Relaxed structures from a DFT study of an adlayer of Cp on Mo(110)

They can include metastable forms and reference structures, such as a clean host or a free molecule. Learned potentials proposed many of the starting structures, and made any amorphous part.

A slab (C15H15Mo64), relaxed in rev-vdW-DF2 with the first 32 atoms held:
94
Lattice="10.9074 0 0 -3.6358 10.2836 0 0 0 25" pbc="T T F"
Mo 0 0 6
Mo 2.727 0 6
Mo 5.454 0 6
Mo 8.181 0 6
Mo -0.909 2.571 6
Mo 1.818 2.571 6
Mo 4.545 2.571 6
Mo 7.272 2.571 6
Mo -1.818 5.142 6
Mo 0.909 5.142 6
Mo 3.636 5.142 6
Mo 6.363 5.142 6
Mo -2.727 7.713 6
Mo 0 7.713 6
Mo 2.727 7.713 6
Mo 5.454 7.713 6
Mo 0.909 1.285 8.226
Mo 3.636 1.285 8.226
Mo 6.363 1.285 8.226
Mo 9.089 1.285 8.226
Mo 0 3.856 8.226
Mo 2.727 3.856 8.226
Mo 5.454 3.856 8.226
Mo 8.181 3.856 8.226
Mo -0.909 6.427 8.226
Mo 1.818 6.427 8.226
Mo 4.545 6.427 8.226
Mo 7.272 6.427 8.226
Mo -1.818 8.998 8.226
Mo 0.909 8.998 8.226
Mo 3.636 8.998 8.226
Mo 6.363 8.998 8.226
Mo 7.273 2.591 10.443
Mo 3.67 5.144 10.441
Mo 6.36 5.154 10.433
Mo 2.7 0 10.482
Mo 5.436 0.001 10.485
Mo 8.163 0.029 10.458
Mo 10.886 0 10.462
Mo -0.882 2.563 10.454
Mo 1.833 2.588 10.457
Mo 4.563 2.562 10.465
Mo -1.805 5.146 10.476
Mo 0.916 5.149 10.454
Mo -2.729 7.731 10.458
Mo -0.016 7.72 10.457
Mo 2.713 7.694 10.454
Mo 5.455 7.728 10.472
Mo 8.97 1.226 12.626
Mo 2.697 3.818 12.6
Mo 8.226 3.848 12.551
Mo -0.882 6.439 12.593
Mo 1.795 6.407 12.553
Mo -1.821 8.965 12.589
Mo 0.876 9.025 12.632
Mo 6.337 8.985 12.596
Mo 0.836 1.239 12.702
Mo 3.571 1.332 12.717
Mo 6.303 1.322 12.731
Mo 0.008 3.852 12.7
Mo 5.486 3.898 12.713
Mo 4.526 6.404 12.684
Mo 7.269 6.451 12.673
Mo 3.602 8.915 12.665
C 7.78 1.014 14.641
C 2.794 2.669 14.644
C 1.582 3.569 14.633
C 7.186 4.596 14.616
C 2.429 9.658 14.641
C 4.76 9.909 14.584
C 0.403 2.67 14.725
C 6.306 0.829 14.816
C 2.283 1.282 14.751
C 5.803 4.162 14.847
C 5.006 5.394 14.782
C 7.296 6.043 14.825
C 5.934 6.544 14.779
C 3.681 8.935 14.818
C 0.846 1.303 14.923
H 8.038 3.944 14.889
H 1.48 9.207 14.992
H 5.737 9.728 15.057
H 2.876 0.469 15.183
H -0.548 3.004 15.152
H 5.675 7.5 15.227
H 8.254 1.785 15.26
H 3.636 2.966 15.273
H 1.607 4.471 15.255
H 4.021 5.449 15.254
H 8.102 6.524 15.379
H 3.772 8.035 15.424
H 0.282 0.541 15.46
H 5.553 3.333 15.511
H 5.757 1.384 15.583

A slab (C15H15Mo64), relaxed in rev-vdW-DF2 with the first 32 atoms held:
94
Lattice="10.9074 0 0 -3.6358 10.2836 0 0 0 25" pbc="T T F"
Mo 0 0 6
Mo 2.727 0 6
Mo 5.454 0 6
Mo 8.181 0 6
Mo -0.909 2.571 6
Mo 1.818 2.571 6
Mo 4.545 2.571 6
Mo 7.272 2.571 6
Mo -1.818 5.142 6
Mo 0.909 5.142 6
Mo 3.636 5.142 6
Mo 6.363 5.142 6
Mo -2.727 7.713 6
Mo 0 7.713 6
Mo 2.727 7.713 6
Mo 5.454 7.713 6
Mo 0.909 1.285 8.226
Mo 3.636 1.285 8.226
Mo 6.363 1.285 8.226
Mo 9.089 1.285 8.226
Mo 0 3.856 8.226
Mo 2.727 3.856 8.226
Mo 5.454 3.856 8.226
Mo 8.181 3.856 8.226
Mo -0.909 6.427 8.226
Mo 1.818 6.427 8.226
Mo 4.545 6.427 8.226
Mo 7.272 6.427 8.226
Mo -1.818 8.998 8.226
Mo 0.909 8.998 8.226
Mo 3.636 8.998 8.226
Mo 6.363 8.998 8.226
Mo 0.014 0.009 10.425
Mo 7.266 2.543 10.433
Mo 4.55 2.577 10.447
Mo 3.611 5.127 10.433
Mo 0.004 7.729 10.426
Mo 8.166 7.692 10.444
Mo -0.915 10.276 10.445
Mo 1.805 2.586 10.495
Mo 9.995 2.553 10.487
Mo 6.357 5.134 10.479
Mo 9.073 5.142 10.492
Mo 0.897 5.16 10.459
Mo 2.711 7.704 10.487
Mo 5.46 7.697 10.492
Mo 1.836 10.276 10.495
Mo 4.566 10.279 10.459
Mo 6.412 1.301 12.562
Mo 9.099 1.266 12.609
Mo 2.725 3.908 12.562
Mo 5.45 3.85 12.567
Mo 8.137 3.867 12.615
Mo -0.935 6.439 12.564
Mo 1.797 6.429 12.61
Mo 4.569 6.389 12.614
Mo 6.382 8.977 12.564
Mo -1.771 9.064 12.587
Mo 0.946 1.269 12.7
Mo 3.678 1.345 12.689
Mo 0.881 9.028 12.7
Mo -0.026 3.863 12.791
Mo 3.651 8.975 12.791
Mo 7.279 6.437 12.923
C -0.644 9.344 14.623
C -1.883 10.217 14.624
C 2.237 1.332 14.729
C 9.183 3.685 14.677
C 8.23 4.855 14.689
C -0.397 5.622 14.652
C -1.836 6.087 14.665
C 5.468 6.806 14.689
C 4.047 7.313 14.678
C 6.348 8.01 14.665
C 5.429 9.211 14.652
C 0.51 10.271 14.727
C 3.671 1.34 14.92
C -0.351 4.169 14.905
C 4.045 8.769 14.904
H 1.621 2.143 15.127
H 0.362 6.255 15.132
H 1.481 9.963 15.125
H 5.773 10.137 15.132
H 8.872 2.75 15.158
H 3.27 6.708 15.158
H -0.655 8.45 15.256
H -2.722 9.906 15.256
H 4.23 2.132 15.413
H 7.391 4.787 15.389
H 5.685 5.991 15.389
H -2.067 6.905 15.356
H 7.197 8.065 15.357
H 0.289 3.744 15.684
H 3.431 9.23 15.684

A slab (C20H20Mo64), relaxed in rev-vdW-DF2 with the first 32 atoms held:
104
Lattice="10.9074 0 0 -3.6358 10.2836 0 0 0 25" pbc="T T F"
Mo 0 0 6
Mo 2.727 0 6
Mo 5.454 0 6
Mo 8.181 0 6
Mo -0.909 2.571 6
Mo 1.818 2.571 6
Mo 4.545 2.571 6
Mo 7.272 2.571 6
Mo -1.818 5.142 6
Mo 0.909 5.142 6
Mo 3.636 5.142 6
Mo 6.363 5.142 6
Mo -2.727 7.713 6
Mo 0 7.713 6
Mo 2.727 7.713 6
Mo 5.454 7.713 6
Mo 0.909 1.285 8.226
Mo 3.636 1.285 8.226
Mo 6.363 1.285 8.226
Mo 9.089 1.285 8.226
Mo 0 3.856 8.226
Mo 2.727 3.856 8.226
Mo 5.454 3.856 8.226
Mo 8.181 3.856 8.226
Mo -0.909 6.427 8.226
Mo 1.818 6.427 8.226
Mo 4.545 6.427 8.226
Mo 7.272 6.427 8.226
Mo -1.818 8.998 8.226
Mo 0.909 8.998 8.226
Mo 3.636 8.998 8.226
Mo 6.363 8.998 8.226
Mo 2.719 0.003 10.436
Mo 8.175 0.007 10.436
Mo -0.89 2.561 10.428
Mo 4.561 2.556 10.428
Mo 0.904 5.148 10.436
Mo 6.355 5.145 10.436
Mo -2.711 7.698 10.428
Mo 2.746 7.703 10.428
Mo 1.829 2.569 10.472
Mo 7.28 2.569 10.478
Mo -1.812 5.133 10.472
Mo 3.64 5.135 10.478
Mo 0.008 7.711 10.478
Mo 5.465 7.71 10.472
Mo -3.632 10.276 10.478
Mo 1.824 10.274 10.472
Mo 2.706 3.879 12.543
Mo 8.153 3.869 12.543
Mo 0.881 9.011 12.543
Mo 6.341 9.021 12.543
Mo 0.937 1.277 12.681
Mo 3.662 1.278 12.697
Mo 6.38 1.262 12.681
Mo 9.124 1.291 12.715
Mo 0.016 3.835 12.697
Mo 5.46 3.822 12.715
Mo -0.892 6.404 12.681
Mo 1.852 6.433 12.715
Mo 4.573 6.419 12.681
Mo 7.298 6.42 12.697
Mo -1.812 8.964 12.715
Mo 3.652 8.976 12.697
C 3.809 3.131 14.597
C 9.226 3.079 14.597
C 1.954 8.22 14.597
C 7.445 8.273 14.597
C 5.118 1.222 14.757
C -0.261 1.257 14.768
C 9.235 1.625 14.846
C 3.731 1.673 14.822
C 6 2.398 14.768
C 0.554 2.48 14.757
C -0.333 3.638 14.822
C 5.183 3.607 14.846
C -2.154 6.364 14.757
C 3.375 6.398 14.768
C 1.963 6.766 14.846
C 7.367 6.814 14.822
C -1.272 7.54 14.768
C 4.19 7.622 14.757
C -2.089 8.748 14.846
C 3.303 8.779 14.822
H 8.339 3.672 14.879
H 2.954 3.77 14.879
H 1.067 8.813 14.879
H 6.59 8.911 14.879
H 5.421 0.304 15.248
H 1.521 2.5 15.248
H -1.85 5.446 15.248
H 5.157 7.642 15.248
H 0.106 0.359 15.257
H 6.969 2.351 15.257
H 3.742 5.501 15.257
H -0.303 7.493 15.257
H 8.538 1.105 15.508
H 3.008 1.194 15.487
H 5.44 4.437 15.508
H -0.122 4.479 15.486
H 1.266 6.247 15.508
H 6.644 6.336 15.486
H -1.831 9.579 15.508
H 3.513 9.621 15.486

A slab (C20H20Mo64), relaxed in rev-vdW-DF2 with the first 32 atoms held:
104
Lattice="10.9074 0 0 -3.6358 10.2836 0 0 0 25" pbc="T T F"
Mo 0 0 6
Mo 2.727 0 6
Mo 5.454 0 6
Mo 8.181 0 6
Mo -0.909 2.571 6
Mo 1.818 2.571 6
Mo 4.545 2.571 6
Mo 7.272 2.571 6
Mo -1.818 5.142 6
Mo 0.909 5.142 6
Mo 3.636 5.142 6
Mo 6.363 5.142 6
Mo -2.727 7.713 6
Mo 0 7.713 6
Mo 2.727 7.713 6
Mo 5.454 7.713 6
Mo 0.909 1.285 8.226
Mo 3.636 1.285 8.226
Mo 6.363 1.285 8.226
Mo 9.089 1.285 8.226
Mo 0 3.856 8.226
Mo 2.727 3.856 8.226
Mo 5.454 3.856 8.226
Mo 8.181 3.856 8.226
Mo -0.909 6.427 8.226
Mo 1.818 6.427 8.226
Mo 4.545 6.427 8.226
Mo 7.272 6.427 8.226
Mo -1.818 8.998 8.226
Mo 0.909 8.998 8.226
Mo 3.636 8.998 8.226
Mo 6.363 8.998 8.226
Mo 1.815 2.574 10.424
Mo 7.276 2.565 10.43
Mo 0.004 7.707 10.43
Mo 5.451 7.716 10.424
Mo 0.015 0.007 10.463
Mo 2.74 0.013 10.453
Mo 5.466 0.002 10.46
Mo 8.192 0.017 10.477
Mo -0.906 2.566 10.468
Mo 4.539 2.562 10.479
Mo -1.805 5.144 10.46
Mo 3.65 5.149 10.463
Mo 0.921 5.158 10.477
Mo 6.376 5.155 10.453
Mo 2.73 7.708 10.468
Mo 8.175 7.704 10.479
Mo 0.906 1.261 12.591
Mo 6.328 1.253 12.615
Mo 2.697 3.8 12.603
Mo 8.152 3.777 12.574
Mo -0.944 6.394 12.615
Mo 4.541 6.403 12.591
Mo 0.88 8.919 12.574
Mo 6.333 8.942 12.603
Mo 9.177 1.242 12.745
Mo 3.716 1.285 12.698
Mo -0.001 3.871 12.721
Mo 5.474 3.879 12.71
Mo 1.905 6.383 12.745
Mo 7.352 6.427 12.698
Mo -1.797 9.021 12.71
Mo 3.635 9.013 12.721
C 5.211 0.703 14.617
C -0.042 0.852 14.64
C -2.06 5.845 14.617
C 3.595 5.994 14.64
C 1.33 0.252 14.651
C 6.667 0.326 14.677
C 9.062 3.466 14.74
C 8.093 4.561 14.695
C 2.636 4.859 14.684
C 4.966 5.394 14.651
C -0.604 5.467 14.677
C 1.79 8.608 14.74
C 0.82 9.704 14.694
C 6.271 10 14.684
C 3.417 3.608 14.767
C 4.846 3.945 14.834
C 7.052 8.749 14.767
C -2.426 9.087 14.834
C -0.491 4.014 14.859
C 3.144 9.157 14.86
H 2.124 0.797 15.169
H 7.35 0.986 15.22
H 8.791 2.528 15.232
H 5.76 5.939 15.169
H 0.08 6.127 15.22
H 1.519 7.671 15.233
H 4.908 1.51 15.291
H -0.198 1.688 15.321
H 3.01 2.762 15.329
H 7.196 4.499 15.306
H 1.738 4.941 15.295
H 8.544 6.652 15.291
H 3.438 6.83 15.321
H 6.646 7.904 15.329
H -0.076 9.641 15.306
H 5.373 10.083 15.295
H 5.537 3.389 15.475
H 0.258 3.575 15.525
H -1.735 8.531 15.475
H 3.893 8.717 15.525

A slab (C20H20Mo64), relaxed in rev-vdW-DF2 with the first 32 atoms held:
104
Lattice="10.9074 0 0 -3.6358 10.2836 0 0 0 25" pbc="T T F"
Mo 0 0 6
Mo 2.727 0 6
Mo 5.454 0 6
Mo 8.181 0 6
Mo -0.909 2.571 6
Mo 1.818 2.571 6
Mo 4.545 2.571 6
Mo 7.272 2.571 6
Mo -1.818 5.142 6
Mo 0.909 5.142 6
Mo 3.636 5.142 6
Mo 6.363 5.142 6
Mo -2.727 7.713 6
Mo 0 7.713 6
Mo 2.727 7.713 6
Mo 5.454 7.713 6
Mo 0.909 1.285 8.226
Mo 3.636 1.285 8.226
Mo 6.363 1.285 8.226
Mo 9.089 1.285 8.226
Mo 0 3.856 8.226
Mo 2.727 3.856 8.226
Mo 5.454 3.856 8.226
Mo 8.181 3.856 8.226
Mo -0.909 6.427 8.226
Mo 1.818 6.427 8.226
Mo 4.545 6.427 8.226
Mo 7.272 6.427 8.226
Mo -1.818 8.998 8.226
Mo 0.909 8.998 8.226
Mo 3.636 8.998 8.226
Mo 6.363 8.998 8.226
Mo 8.182 0 10.448
Mo 7.271 2.571 10.448
Mo 9.98 2.581 10.439
Mo 3.655 5.132 10.439
Mo 6.364 5.142 10.447
Mo 5.454 7.713 10.448
Mo 8.163 7.723 10.439
Mo 1.837 10.274 10.439
Mo 0.002 0.009 10.477
Mo 1.793 2.577 10.458
Mo 4.543 2.562 10.477
Mo 0.935 5.136 10.458
Mo -1.815 5.15 10.477
Mo -0.025 7.719 10.458
Mo 2.725 7.704 10.477
Mo -0.883 10.278 10.458
Mo 0.98 1.306 12.579
Mo 3.567 1.266 12.578
Mo -0.838 6.448 12.579
Mo 1.749 6.408 12.578
Mo 6.379 1.239 12.674
Mo 9.075 1.333 12.673
Mo -0.005 3.835 12.719
Mo 5.479 3.827 12.654
Mo 2.736 3.878 12.719
Mo 8.158 3.887 12.654
Mo 4.561 6.381 12.674
Mo 7.257 6.475 12.673
Mo -1.823 8.977 12.719
Mo 0.918 9.02 12.719
Mo 3.661 8.968 12.654
Mo 6.34 9.029 12.655
C 4.574 0.319 14.623
C -0.02 2.256 14.624
C 2.755 5.46 14.623
C -1.838 7.398 14.624
C 8.599 2.752 14.717
C 4.274 3.718 14.745
C 9.368 3.998 14.743
C 5.043 4.963 14.719
C 6.781 7.893 14.718
C 2.455 8.859 14.745
C 7.549 9.139 14.744
C 3.225 10.104 14.719
C 5.913 0.942 14.779
C 9.549 1.632 14.777
C 4.095 6.084 14.779
C 7.731 6.773 14.777
H 3.663 0.861 14.942
H 0.891 1.716 14.944
C -0.129 3.698 14.868
C 2.864 4.018 14.867
H 1.844 6.001 14.943
H -0.926 6.859 14.944
C -1.948 8.84 14.868
C 1.045 9.161 14.867
H 7.63 2.692 15.205
H 4.675 2.806 15.169
H 8.967 4.91 15.166
H 6.014 5.023 15.205
H 5.811 7.832 15.205
H 2.855 7.947 15.169
H 7.147 10.05 15.167
H 4.196 10.163 15.205
H 9.383 0.847 15.522
H 6.079 1.727 15.523
H 2.199 3.408 15.473
H 0.536 4.311 15.472
H 7.566 5.988 15.522
H 4.259 6.869 15.523
H 0.38 8.551 15.474
H -1.283 9.453 15.472

A slab (C25H25Mo64), relaxed in rev-vdW-DF2 with the first 32 atoms held:
114
Lattice="10.9074 0 0 -3.6358 10.2836 0 0 0 25" pbc="T T F"
Mo 0 0 6
Mo 2.727 0 6
Mo 5.454 0 6
Mo 8.181 0 6
Mo -0.909 2.571 6
Mo 1.818 2.571 6
Mo 4.545 2.571 6
Mo 7.272 2.571 6
Mo -1.818 5.142 6
Mo 0.909 5.142 6
Mo 3.636 5.142 6
Mo 6.363 5.142 6
Mo -2.727 7.713 6
Mo 0 7.713 6
Mo 2.727 7.713 6
Mo 5.454 7.713 6
Mo 0.909 1.285 8.226
Mo 3.636 1.285 8.226
Mo 6.363 1.285 8.226
Mo 9.089 1.285 8.226
Mo 0 3.856 8.226
Mo 2.727 3.856 8.226
Mo 5.454 3.856 8.226
Mo 8.181 3.856 8.226
Mo -0.909 6.427 8.226
Mo 1.818 6.427 8.226
Mo 4.545 6.427 8.226
Mo 7.272 6.427 8.226
Mo -1.818 8.998 8.226
Mo 0.909 8.998 8.226
Mo 3.636 8.998 8.226
Mo 6.363 8.998 8.226
Mo 4.564 2.547 10.436
Mo 0.911 5.122 10.401
Mo 3.645 5.119 10.427
Mo 6.379 5.15 10.439
Mo 2.71 7.699 10.438
Mo 8.147 7.716 10.426
Mo 10.904 0.007 10.471
Mo 10.001 2.542 10.474
Mo 1.815 2.578 10.486
Mo 7.281 2.562 10.469
Mo -1.82 5.149 10.477
Mo -0.026 7.711 10.453
Mo 5.451 7.722 10.485
Mo -0.919 10.269 10.491
Mo 1.816 10.252 10.484
Mo 4.525 10.282 10.467
Mo 1.833 6.432 12.532
Mo -0.923 6.46 12.504
Mo 3.763 1.413 12.59
Mo 2.768 3.843 12.575
Mo 5.527 3.942 12.582
Mo 4.517 6.42 12.635
Mo -1.805 9.038 12.602
Mo 6.37 9.006 12.644
Mo 6.378 1.291 12.741
Mo 9.158 1.329 12.665
Mo 8.201 3.839 12.706
Mo 0.065 3.929 12.659
Mo 7.262 6.481 12.68
Mo 3.638 9.029 12.72
Mo 0.882 1.278 12.841
Mo 0.909 8.872 12.8
H 2.364 1.082 14.346
H 8.374 6.728 14.527
H 0.26 9.541 14.504
C 9.087 2.587 14.628
C 3.995 2.886 14.551
C 2.908 6.48 14.559
C 1.721 7.388 14.631
C -0.804 9.19 14.649
H 7.436 9.163 14.582
C 4.723 1.577 14.679
C -0.583 1.743 14.664
C 0.55 2.702 14.75
C 5.01 3.946 14.735
C -1.38 4.004 14.695
C 4.093 7.351 14.658
C 2.008 0.134 14.835
C 6.301 3.314 14.773
C 2.244 8.761 14.83
C 6.149 1.856 14.855
C 0.048 4.05 14.877
C 3.682 8.715 14.904
H 5.04 6.973 15.045
C 7.393 6.95 15.021
H 8.917 4.801 15.125
H 2.872 5.551 15.14
C 6.948 8.323 15.107
H 3.084 2.996 15.151
H 7.13 3.844 15.225
H 0.878 7.033 15.217
H 4.282 0.817 15.325
H 10.29 0.889 15.344
H 8.309 2.262 15.314
H 1.461 2.462 15.291
H 4.815 4.865 15.284
H 0.585 4.858 15.372
H 4.271 9.449 15.443
H 6.742 1.243 15.543
H 1.74 9.483 15.472
C -0.917 8.488 15.927
C 1.566 0.155 16.174
C 7 6.314 16.239
H -0.505 7.514 16.176
C 6.307 8.488 16.345
H 7.202 5.287 16.537
H 0.952 0.917 16.648
H 5.894 9.417 16.737
C -1.643 9.255 16.817
C 6.335 7.254 17.034
H -1.901 8.966 17.834
H 5.911 7.065 18.02

A slab (C25H25Mo64), relaxed in rev-vdW-DF2 with the first 32 atoms held:
114
Lattice="10.9074 0 0 -3.6358 10.2836 0 0 0 25" pbc="T T F"
Mo 0 0 6
Mo 2.727 0 6
Mo 5.454 0 6
Mo 8.181 0 6
Mo -0.909 2.571 6
Mo 1.818 2.571 6
Mo 4.545 2.571 6
Mo 7.272 2.571 6
Mo -1.818 5.142 6
Mo 0.909 5.142 6
Mo 3.636 5.142 6
Mo 6.363 5.142 6
Mo -2.727 7.713 6
Mo 0 7.713 6
Mo 2.727 7.713 6
Mo 5.454 7.713 6
Mo 0.909 1.285 8.226
Mo 3.636 1.285 8.226
Mo 6.363 1.285 8.226
Mo 9.089 1.285 8.226
Mo 0 3.856 8.226
Mo 2.727 3.856 8.226
Mo 5.454 3.856 8.226
Mo 8.181 3.856 8.226
Mo -0.909 6.427 8.226
Mo 1.818 6.427 8.226
Mo 4.545 6.427 8.226
Mo 7.272 6.427 8.226
Mo -1.818 8.998 8.226
Mo 0.909 8.998 8.226
Mo 3.636 8.998 8.226
Mo 6.363 8.998 8.226
Mo 4.553 2.543 10.438
Mo 0.911 5.129 10.41
Mo 3.644 5.126 10.43
Mo 6.385 5.15 10.434
Mo 2.709 7.699 10.443
Mo 8.159 7.723 10.432
Mo 9.99 2.55 10.457
Mo 1.819 2.583 10.469
Mo 7.282 2.563 10.461
Mo -1.817 5.147 10.48
Mo -0.027 7.719 10.469
Mo 5.455 7.721 10.482
Mo -3.632 10.279 10.462
Mo -0.919 10.269 10.482
Mo 1.812 10.261 10.489
Mo 4.53 10.279 10.464
Mo -0.93 6.471 12.52
Mo 9.142 1.327 12.643
Mo 3.687 1.389 12.616
Mo 2.783 3.831 12.595
Mo 5.53 3.925 12.551
Mo 1.833 6.437 12.552
Mo 4.525 6.423 12.63
Mo 0.893 1.315 12.687
Mo 6.365 1.301 12.732
Mo 8.222 3.829 12.726
Mo 0.051 3.924 12.666
Mo 7.253 6.461 12.659
Mo 3.65 9.033 12.698
Mo 6.42 9.009 12.659
Mo -1.778 9.055 12.684
Mo 0.922 8.897 12.775
H 8.203 6.528 14.521
C 4.71 1.521 14.639
C -0.522 1.647 14.625
C 3.949 2.822 14.553
C 2.955 6.537 14.557
C 1.777 7.444 14.637
C 4.136 7.415 14.627
H 7.628 9.095 14.628
C 9.141 2.485 14.654
C 0.601 2.609 14.688
C 6.278 3.262 14.729
C -1.33 3.904 14.74
C 4.975 3.891 14.688
H 0.167 9.165 14.667
C 6.131 1.807 14.843
C 2.3 8.821 14.798
C 0.105 3.949 14.888
C 3.734 8.775 14.887
C -0.909 8.949 14.872
C 7.251 6.892 14.99
H 5.088 7.026 14.976
H 1.552 2.337 15.128
C 6.995 8.315 15.094
H 4.269 0.718 15.228
H 3.103 2.915 15.248
H 7.111 3.791 15.183
H 8.97 4.684 15.207
H 4.785 4.805 15.248
H 2.931 5.624 15.163
H 10.419 0.771 15.279
H 8.357 2.147 15.33
H 0.957 7.131 15.277
H 2.307 0.827 15.431
H 0.658 4.747 15.383
H 4.337 9.516 15.401
H 1.781 9.572 15.393
H 6.721 1.211 15.546
H -0.814 6.751 15.51
C -1.336 10.077 15.743
C -1.021 7.787 15.784
C 6.762 6.295 16.19
C 6.361 8.542 16.328
H 6.824 5.246 16.469
H 6.069 9.511 16.731
C 6.219 7.305 16.995
C -1.475 8.187 17.009
C -1.673 9.615 16.983
H -2.038 10.218 17.814
H -1.698 7.534 17.852
H 5.763 7.16 17.974

A slab (C25H25Mo64), relaxed in rev-vdW-DF2 with the first 32 atoms held:
114
Lattice="10.9074 0 0 -3.6358 10.2836 0 0 0 25" pbc="T T F"
Mo 0 0 6
Mo 2.727 0 6
Mo 5.454 0 6
Mo 8.181 0 6
Mo -0.909 2.571 6
Mo 1.818 2.571 6
Mo 4.545 2.571 6
Mo 7.272 2.571 6
Mo -1.818 5.142 6
Mo 0.909 5.142 6
Mo 3.636 5.142 6
Mo 6.363 5.142 6
Mo -2.727 7.713 6
Mo 0 7.713 6
Mo 2.727 7.713 6
Mo 5.454 7.713 6
Mo 0.909 1.285 8.226
Mo 3.636 1.285 8.226
Mo 6.363 1.285 8.226
Mo 9.089 1.285 8.226
Mo 0 3.856 8.226
Mo 2.727 3.856 8.226
Mo 5.454 3.856 8.226
Mo 8.181 3.856 8.226
Mo -0.909 6.427 8.226
Mo 1.818 6.427 8.226
Mo 4.545 6.427 8.226
Mo 7.272 6.427 8.226
Mo -1.818 8.998 8.226
Mo 0.909 8.998 8.226
Mo 3.636 8.998 8.226
Mo 6.363 8.998 8.226
Mo 4.545 2.591 10.435
Mo 7.272 2.577 10.443
Mo 0.921 5.14 10.409
Mo 6.384 5.15 10.44
Mo 3.635 5.158 10.448
Mo 2.729 7.736 10.447
Mo 4.535 10.272 10.406
Mo 5.439 0.029 10.47
Mo 1.831 2.55 10.48
Mo 9.992 2.569 10.455
Mo -1.815 5.159 10.453
Mo -0.03 7.717 10.5
Mo 5.452 7.701 10.469
Mo 8.17 7.728 10.463
Mo -3.62 10.279 10.474
Mo -0.911 10.281 10.512
Mo 6.316 1.282 12.617
Mo 9.028 1.271 12.563
Mo 0.009 3.831 12.56
Mo 5.453 3.862 12.58
Mo 1.81 6.369 12.612
Mo 7.269 6.379 12.62
Mo -0.961 6.468 12.615
Mo 3.59 8.982 12.603
Mo 6.275 8.984 12.617
Mo 0.816 1.326 12.736
Mo 2.75 3.852 12.659
Mo 8.198 3.892 12.743
Mo 4.586 6.444 12.674
Mo 3.629 1.31 12.754
Mo -1.917 9.033 12.788
Mo 0.886 8.996 12.75
C 3.029 7.251 14.46
C -0.109 2.744 14.616
C 4.242 3.817 14.625
H 7.393 6.58 14.603
C 0.706 7.187 14.611
C 2.529 8.672 14.594
H 6.86 9.037 14.618
H -0.964 9.162 14.627
C 5.154 1.63 14.701
C 9.84 1.612 14.652
C 8.486 2.195 14.694
C 3.165 2.823 14.733
C 5.515 3.067 14.672
C -0.926 3.998 14.65
C 1.898 6.347 14.73
C 6.295 6.862 14.745
C 3.733 1.503 14.93
C 8.581 3.648 14.874
C 6.046 8.31 14.894
C 1.083 8.599 14.85
H -0.264 6.843 14.986
H 3.964 6.981 14.958
H 5.812 0.874 15.14
H 7.685 1.635 15.175
H 2.224 3.099 15.201
H 4.16 4.768 15.15
H -0.519 4.874 15.16
C -1.932 9.039 15.185
H 3.112 9.385 15.189
H 10.062 0.74 15.269
H 0.704 2.721 15.343
H 6.316 3.431 15.309
H 1.961 5.471 15.38
H 3.276 0.725 15.535
H 1.333 0.937 15.631
H 7.968 4.211 15.581
H 0.624 9.173 15.659
H -1.879 6.867 15.877
C 5.776 6.266 15.96
C -2.348 10.194 15.971
C -2.087 7.913 16.094
C 5.371 8.515 16.105
H 5.866 5.22 16.242
H 5.079 9.481 16.517
C 5.203 7.26 16.747
C -2.783 9.781 17.212
C -2.612 8.359 17.289
H 4.721 7.104 17.711
H 0.457 0.138 18
H 8.038 7.734 18.143
